Relaxed structures from a DFT study of the reaction GeH4(g) → GeH3* + H* (dissociative adsorption; GeH3 goes to the C atom and H to the Si atom) at an atom of a step's edge and a top atom bonded to it (bare C and bare Si) on otherwise H-covered 4H-SiC(0001) with bilayer steps

They can include metastable forms and reference structures, such as a clean host or a free molecule. Learned potentials proposed many of the starting structures, and made any amorphous part.

A slab (C80GeH66Si80), relaxed in r2SCAN+rVV10 with the first 96 atoms held:
227
Lattice="12.2996 0 0 0 21.3035 0 0 0 22.5" pbc="T T F"
H 0 1.775 6
H 3.075 1.775 6
H 6.15 1.775 6
H 9.225 1.775 6
H 1.537 4.438 6
H 4.612 4.438 6
H 7.687 4.438 6
H 10.762 4.438 6
H 0 7.101 6
H 3.075 7.101 6
H 6.15 7.101 6
H 9.225 7.101 6
H 1.537 9.764 6
H 4.612 9.764 6
H 7.687 9.764 6
H 10.762 9.764 6
H 0 12.427 6
H 3.075 12.427 6
H 6.15 12.427 6
H 9.225 12.427 6
H 1.537 15.09 6
H 4.612 15.09 6
H 7.687 15.09 6
H 10.762 15.09 6
H 0 17.753 6
H 3.075 17.753 6
H 6.15 17.753 6
H 9.225 17.753 6
H 1.537 20.416 6
H 4.612 20.416 6
H 7.687 20.416 6
H 10.762 20.416 6
C 0 1.775 7.08
C 3.075 1.775 7.08
C 6.15 1.775 7.08
C 9.225 1.775 7.08
C 1.537 4.438 7.08
C 4.612 4.438 7.08
C 7.687 4.438 7.08
C 10.762 4.438 7.08
C 0 7.101 7.08
C 3.075 7.101 7.08
C 6.15 7.101 7.08
C 9.225 7.101 7.08
C 1.537 9.764 7.08
C 4.612 9.764 7.08
C 7.687 9.764 7.08
C 10.762 9.764 7.08
C 0 12.427 7.08
C 3.075 12.427 7.08
C 6.15 12.427 7.08
C 9.225 12.427 7.08
C 1.537 15.09 7.08
C 4.612 15.09 7.08
C 7.687 15.09 7.08
C 10.762 15.09 7.08
C 0 17.753 7.08
C 3.075 17.753 7.08
C 6.15 17.753 7.08
C 9.225 17.753 7.08
C 1.537 20.416 7.08
C 4.612 20.416 7.08
C 7.687 20.416 7.08
C 10.762 20.416 7.08
Si 0 0 7.707
Si 3.075 0 7.707
Si 6.15 0 7.707
Si 9.225 0 7.707
Si 1.537 2.663 7.707
Si 4.612 2.663 7.707
Si 7.687 2.663 7.707
Si 10.762 2.663 7.707
Si 0 5.326 7.707
Si 3.075 5.326 7.707
Si 6.15 5.326 7.707
Si 9.225 5.326 7.707
Si 1.537 7.989 7.707
Si 4.612 7.989 7.707
Si 7.687 7.989 7.707
Si 10.762 7.989 7.707
Si 0 10.652 7.707
Si 3.075 10.652 7.707
Si 6.15 10.652 7.707
Si 9.225 10.652 7.707
Si 1.537 13.315 7.707
Si 4.612 13.315 7.707
Si 7.687 13.315 7.707
Si 10.762 13.315 7.707
Si 0 15.978 7.707
Si 3.075 15.978 7.707
Si 6.15 15.978 7.707
Si 9.225 15.978 7.707
Si 1.537 18.641 7.707
Si 4.612 18.641 7.707
Si 7.687 18.641 7.707
Si 10.762 18.641 7.707
C 0 0.006 9.546
C 3.075 0.006 9.546
C 6.15 0.007 9.546
C 9.225 0.006 9.546
C 1.537 2.649 9.578
C 4.613 2.65 9.578
C 10.762 2.649 9.578
C 7.687 2.65 9.578
C 0 5.297 9.601
C 3.075 5.297 9.6
C 6.15 5.3 9.604
C 9.225 5.297 9.6
C 1.537 7.968 9.602
C 4.612 7.969 9.604
C 7.687 7.969 9.604
C 10.762 7.968 9.602
C 0 10.645 9.607
C 3.075 10.645 9.608
C 6.15 10.644 9.61
C 9.225 10.644 9.608
C 1.538 13.321 9.595
C 4.613 13.32 9.596
C 7.687 13.321 9.596
C 10.762 13.321 9.595
C 0 15.995 9.6
C 3.075 15.995 9.6
C 6.15 15.994 9.6
C 9.224 15.994 9.6
C 1.537 18.677 9.65
C 4.612 18.677 9.65
C 7.687 18.677 9.65
C 10.762 18.677 9.65
Si 0 1.756 10.172
Si 3.075 1.757 10.172
Si 6.15 1.757 10.172
Si 9.224 1.757 10.172
Si 1.537 4.401 10.229
Si 4.613 4.401 10.23
Si 7.687 4.402 10.23
Si 10.762 4.401 10.23
Si 0 7.066 10.233
Si 3.075 7.065 10.231
Si 6.149 7.071 10.241
Si 9.225 7.066 10.232
Si 1.537 9.745 10.241
Si 4.612 9.745 10.244
Si 7.687 9.744 10.246
Si 10.763 9.745 10.241
Si 0 12.428 10.205
Si 3.075 12.429 10.206
Si 6.15 12.428 10.207
Si 9.225 12.428 10.206
Si 1.537 15.101 10.214
Si 4.613 15.1 10.214
Si 7.687 15.1 10.215
Si 10.762 15.101 10.214
Si 0 17.772 10.245
Si 3.075 17.772 10.245
Si 6.15 17.772 10.244
Si 9.225 17.772 10.244
Si 1.538 20.497 10.257
Si 4.612 20.497 10.258
Si 7.687 20.497 10.257
Si 10.762 20.497 10.257
H 0 12.462 11.697
H 3.075 12.463 11.698
H 6.15 12.462 11.699
H 9.225 12.463 11.698
H 1.537 15.092 11.704
H 4.613 15.092 11.704
H 7.687 15.092 11.705
H 10.762 15.093 11.704
H 0 17.735 11.737
H 3.075 17.735 11.736
H 6.15 17.735 11.736
H 9.224 17.735 11.736
C 0 1.588 12.048
C 3.075 1.588 12.048
C 6.15 1.589 12.048
C 9.225 1.589 12.048
C 1.537 4.294 12.117
C 4.612 4.294 12.116
C 7.687 4.295 12.118
C 10.762 4.294 12.117
C 0 6.993 12.12
C 3.074 6.99 12.116
C 6.149 6.999 12.137
C 9.225 6.99 12.116
C 1.536 9.636 12.115
C 4.607 9.639 12.12
C 7.693 9.638 12.123
C 10.765 9.637 12.114
Si 1.538 0.52 12.347
Si 4.612 0.521 12.347
Si 7.687 0.521 12.347
Si 10.762 0.52 12.347
H 1.54 10.65 12.541
H 4.593 10.653 12.543
H 7.709 10.654 12.545
H 10.761 10.65 12.54
Si 0 3.364 12.719
Si 3.075 3.364 12.719
Si 6.15 3.365 12.719
Si 9.225 3.364 12.719
Si 1.537 6.085 12.732
Si 4.609 6.084 12.735
Si 7.69 6.086 12.736
Si 10.762 6.086 12.733
Si 0 8.771 12.748
Si 3.07 8.766 12.744
Si 9.233 8.765 12.744
Si 6.149 8.784 12.778
H 1.538 21.202 13.698
H 4.612 21.203 13.698
H 7.687 21.204 13.699
H 10.763 21.201 13.697
H 0 3.352 14.209
H 3.076 3.352 14.209
H 6.149 3.354 14.21
H 9.224 3.352 14.21
H 1.54 6.095 14.224
H 4.594 6.084 14.226
H 7.702 6.093 14.228
H 10.76 6.095 14.224
H 0 8.776 14.238
H 3.057 8.754 14.233
H 9.254 8.752 14.232
Ge 6.127 8.999 15.168
H 7.406 9.68 15.649
H 4.964 9.906 15.568
H 5.979 7.687 15.928
